Relaxed crystal structures

Ta2V3Cu (P63/mmc), relaxed in r2SCAN:
{"group": "P6_3/mmc", "cell": {"a": 4.919, "c": 8.331}, "sites": [["Ta", "4f", "1/3", "2/3", 0.0586], ["V", "6h", 0.8263, 0.6526, 0.25], ["Cu", "2a", 0, 0, 0]]}

Ti4Ta3V (Im-3m), relaxed in r2SCAN:
{"group": "Im-3m", "cell": {"a": 6.516}, "sites": [["V", "2a", 0, 0, 0], ["Ta", "6b", 0, 0.5, 0.5], ["Ti", "8c", 0.25, 0.25, 0.25]]}

Ti4Ta3V (Im-3m), no spin, relaxed in r2SCAN:
{"group": "Im-3m", "cell": {"a": 6.462}, "sites": [["V", "2a", 0, 0, 0], ["Ta", "6b", 0, 0.5, 0.5], ["Ti", "8c", 0.25, 0.25, 0.25]]}

Hf3Ta5V16 (P-43m), relaxed in r2SCAN:
{"group": "P-43m", "cell": {"a": 7.172}, "sites": [["Ta", "1a", 0, 0, 0], ["Hf", "3c", 0, 0.5, 0.5], ["Ta", "4e", 0.2478, 0.2478, 0.2478], ["V", "4e", 0.6253, 0.6253, 0.6253], ["V", "12i", 0.1233, 0.1233, 0.6284]]}

Zr3Ta5V16 (P-43m), relaxed in r2SCAN:
{"group": "P-43m", "cell": {"a": 7.188}, "sites": [["Ta", "1a", 0, 0, 0], ["Zr", "3c", 0, 0.5, 0.5], ["Ta", "4e", 0.2469, 0.2469, 0.2469], ["V", "4e", 0.6254, 0.6254, 0.6254], ["V", "12i", 0.1222, 0.1222, 0.6302]]}

Sc3Ta5V16 (P-43m), relaxed in r2SCAN:
{"group": "P-43m", "cell": {"a": 7.225}, "sites": [["Ta", "1a", 0, 0, 0], ["Sc", "3c", 0, 0.5, 0.5], ["Ta", "4e", 0.2435, 0.2435, 0.2435], ["V", "4e", 0.6253, 0.6253, 0.6253], ["V", "12i", 0.1214, 0.1214, 0.6306]]}

Sc3Ta5V16 (P-43m), no spin, relaxed in r2SCAN:
{"group": "P-43m", "cell": {"a": 7.194}, "sites": [["Ta", "1a", 0, 0, 0], ["Sc", "3c", 0, 0.5, 0.5], ["Ta", "4e", 0.2459, 0.2459, 0.2459], ["V", "4e", 0.6239, 0.6239, 0.6239], ["V", "12i", 0.1211, 0.1211, 0.6328]]}

Ta3Nb4V (Im-3m), relaxed in r2SCAN:
{"group": "Im-3m", "cell": {"a": 6.567}, "sites": [["V", "2a", 0, 0, 0], ["Ta", "6b", 0, 0.5, 0.5], ["Nb", "8c", 0.25, 0.25, 0.25]]}

Ta2VSn (P42/mmc), relaxed in r2SCAN:
{"group": "P4_2/mmc", "cell": {"a": 5.248, "c": 5.158}, "sites": [["V", "2e", 0, 0, 0.25], ["Sn", "2c", 0, 0.5, 0], ["Ta", "4k", 0.2528, 0.5, 0.5]]}

Ti3Ta5V16 (P-43m), relaxed in r2SCAN:
{"group": "P-43m", "cell": {"a": 7.089}, "sites": [["Ta", "1a", 0, 0, 0], ["Ti", "3c", 0, 0.5, 0.5], ["Ta", "4e", 0.2494, 0.2494, 0.2494], ["V", "4e", 0.6246, 0.6246, 0.6246], ["V", "12i", 0.1256, 0.1256, 0.6243]]}

ZrTa2V6 (I41/amd), relaxed in r2SCAN:
{"group": "I4_1/amd", "origin": 2, "cell": {"a": 5.033, "c": 21.866}, "sites": [["Zr", "4a", 0, 0.75, 0.125], ["Ta", "8e", 0, 0.25, 0.2095], ["V", "8c", 0, 0, 0], ["V", "16h", 0, 0.005, 0.332]]}

Zr3Ta5V16 (P-43m), no spin, relaxed in r2SCAN:
{"group": "P-43m", "cell": {"a": 7.185}, "sites": [["Ta", "1a", 0, 0, 0], ["Zr", "3c", 0, 0.5, 0.5], ["Ta", "4e", 0.247, 0.247, 0.247], ["V", "4e", 0.6254, 0.6254, 0.6254], ["V", "12i", 0.1221, 0.1221, 0.6307]]}

Zr3Ta5V16 (P3m1), relaxed in r2SCAN:
{"group": "P3m1", "cell": {"a": 5.11, "c": 16.39}, "sites": [["Zr", "1b", "1/3", "2/3", 0.0313], ["Ta", "1b", "1/3", "2/3", 0.2209], ["Zr", "1c", "2/3", "1/3", 0.2844], ["Ta", "1c", "2/3", "1/3", 0.4733], ["Zr", "1b", "1/3", "2/3", 0.5365], ["Ta", "1b", "1/3", "2/3", 0.7243], ["Ta", "1c", "2/3", "1/3", 0.7835], ["Ta", "1c", "2/3", "1/3", 0.9667], ["V", "1a", 0, 0, 0], ["V", "1a", 0, 0, 0.2526], ["V", "1a", 0, 0, 0.5045], ["V", "1a", 0, 0, 0.7527], ["V", "3d", 0.8306, 0.1694, 0.1261], ["V", "3d", 0.1695, 0.8305, 0.3783], ["V", "3d", 0.8297, 0.1703, 0.631], ["V", "3d", 0.1693, 0.8307, 0.8739]]}

TaV2 (P63/mmc), relaxed in r2SCAN:
{"group": "P6_3/mmc", "cell": {"a": 5.067, "c": 8.047}, "sites": [["Ta", "4f", "1/3", "2/3", 0.0619], ["V", "6h", 0.8302, 0.6604, 0.25], ["V", "2a", 0, 0, 0]]}

Zr3Ta5V16 (P3m1), no spin, relaxed in r2SCAN:
{"group": "P3m1", "cell": {"a": 5.09, "c": 16.534}, "sites": [["Ta", "1b", "1/3", "2/3", 0.0295], ["Zr", "1b", "1/3", "2/3", 0.2192], ["Zr", "1c", "2/3", "1/3", 0.2868], ["Zr", "1c", "2/3", "1/3", 0.4817], ["Ta", "1b", "1/3", "2/3", 0.5459], ["Ta", "1b", "1/3", "2/3", 0.7285], ["Ta", "1c", "2/3", "1/3", 0.7884], ["Ta", "1c", "2/3", "1/3", 0.9699], ["V", "1a", 0, 0, 0.0008], ["V", "1a", 0, 0, 0.2535], ["V", "1a", 0, 0, 0.5126], ["V", "1a", 0, 0, 0.7583], ["V", "3d", 0.8311, 0.1689, 0.1212], ["V", "3d", 0.1685, 0.8315, 0.3869], ["V", "3d", 0.8306, 0.1694, 0.6379], ["V", "3d", 0.17, 0.83, 0.8795]]}
